Relaxed structures: Cs3PoSe

One point defect at a time was put into Cs3PoSe: Po vacancy (site 2 of 2); Se-on-Po antisite (site 2 of 2). The perfect cell has 30 atoms. In each cell the atoms and the lattice relaxed.

Cs3PoSe (P-6), relaxed in r2SCAN:
{"group": "P-6", "cell": {"a": 9.813, "c": 6.093}, "sites": [["Cs", "3j", 0.0311, 0.6084, 0], ["Cs", "3k", 0.2859, 0.0413, 0.5], ["Po", "1a", 0, 0, 0], ["Po", "1d", "1/3", "2/3", 0.5], ["Se", "2i", "2/3", "1/3", 0.3023]]}

Cs3PoSe (P-6), relaxed in PBEsol:
{"group": "P-6", "cell": {"a": 9.676, "c": 5.896}, "sites": [["Cs", "3j", 0.2878, 0.2473, 0], ["Cs", "3k", 0.0321, 0.42, 0.5], ["Po", "1b", 0, 0, 0.5], ["Po", "1c", "1/3", "2/3", 0], ["Se", "2i", "2/3", "1/3", 0.2044]]}

A neutral Po vacancy (site 2 of 2) in Cs3PoSe (P-6), 30-atom cell, spin-polarized, relaxed in r2SCAN:
{"group": "R3", "cell": {"a": 17.023, "c": 18.178}, "sites": [["Cs", "9b", 0.062, 0.553, 0.8344], ["Cs", "9b", 0.0665, 0.5519, 0.1665], ["Cs", "9b", 0.0676, 0.5544, 0.4992], ["Cs", "9b", 0.1829, 0.0619, 0.6678], ["Cs", "9b", 0.1886, 0.0633, 0.3389], ["Cs", "9b", 0.1901, 0.0642, 0.9929], ["Po", "3a", 0, 0, 0.4985], ["Po", "3a", 0, 0, 0.8356], ["Po", "9b", 0.0016, 0.6679, 0.0001], ["Se", "9b", 0.0013, 0.3313, 0.2391], ["Se", "9b", 0.0024, 0.3356, 0.761]]}

A neutral Po vacancy (site 2 of 2) in Cs3PoSe (P-6), 30-atom cell, spin-polarized, relaxed in PBEsol:
{"group": "R3", "cell": {"a": 16.823, "c": 17.294}, "sites": [["Cs", "9b", 0.0623, 0.5512, 0.8345], ["Cs", "9b", 0.0671, 0.5511, 0.1666], ["Cs", "9b", 0.0682, 0.5529, 0.4989], ["Cs", "9b", 0.1828, 0.0645, 0.6677], ["Cs", "9b", 0.1876, 0.0649, 0.3375], ["Cs", "9b", 0.1892, 0.0659, 0.9943], ["Po", "3a", 0, 0, 0.498], ["Po", "3a", 0, 0, 0.8363], ["Po", "9b", 0.0022, 0.6687, 0.0001], ["Se", "9b", 0.0004, 0.3319, 0.0888], ["Se", "9b", 0.0012, 0.3358, 0.9113]]}

A neutral Se-on-Po antisite (site 2 of 2) in Cs3PoSe (P-6), 30-atom cell, relaxed in r2SCAN:
{"group": "R3", "cell": {"a": 16.871, "c": 18.093}, "sites": [["Cs", "9b", 0.0671, 0.5583, 0.1675], ["Cs", "9b", 0.0693, 0.5578, 0.4985], ["Cs", "9b", 0.0813, 0.5639, 0.8341], ["Cs", "9b", 0.1763, 0.0587, 0.0054], ["Cs", "9b", 0.177, 0.0601, 0.3292], ["Cs", "9b", 0.184, 0.0644, 0.6654], ["Po", "3a", 0, 0, 0.4994], ["Po", "3a", 0, 0, 0.8339], ["Po", "9b", 0.001, 0.6637, 0.6668], ["Se", "3a", 0, 0, 0.1661], ["Se", "9b", 0.0007, 0.3337, 0.8999], ["Se", "9b", 0.0027, 0.334, 0.1001]]}

A neutral Se-on-Po antisite (site 2 of 2) in Cs3PoSe (P-6), 30-atom cell, relaxed in PBEsol:
{"group": "R3", "cell": {"a": 16.624, "c": 17.541}, "sites": [["Cs", "9b", 0.0681, 0.5579, 0.1671], ["Cs", "9b", 0.0699, 0.5576, 0.4993], ["Cs", "9b", 0.0807, 0.5625, 0.8337], ["Cs", "9b", 0.1771, 0.0612, 0.0053], ["Cs", "9b", 0.1776, 0.062, 0.329], ["Cs", "9b", 0.1836, 0.065, 0.6657], ["Po", "3a", 0, 0, 0.4991], ["Po", "3a", 0, 0, 0.8342], ["Po", "9b", 0.0006, 0.6643, 0.6668], ["Se", "3a", 0, 0, 0.1661], ["Se", "9b", 0.0006, 0.3334, 0.9021], ["Se", "9b", 0.0022, 0.3337, 0.0979]]}
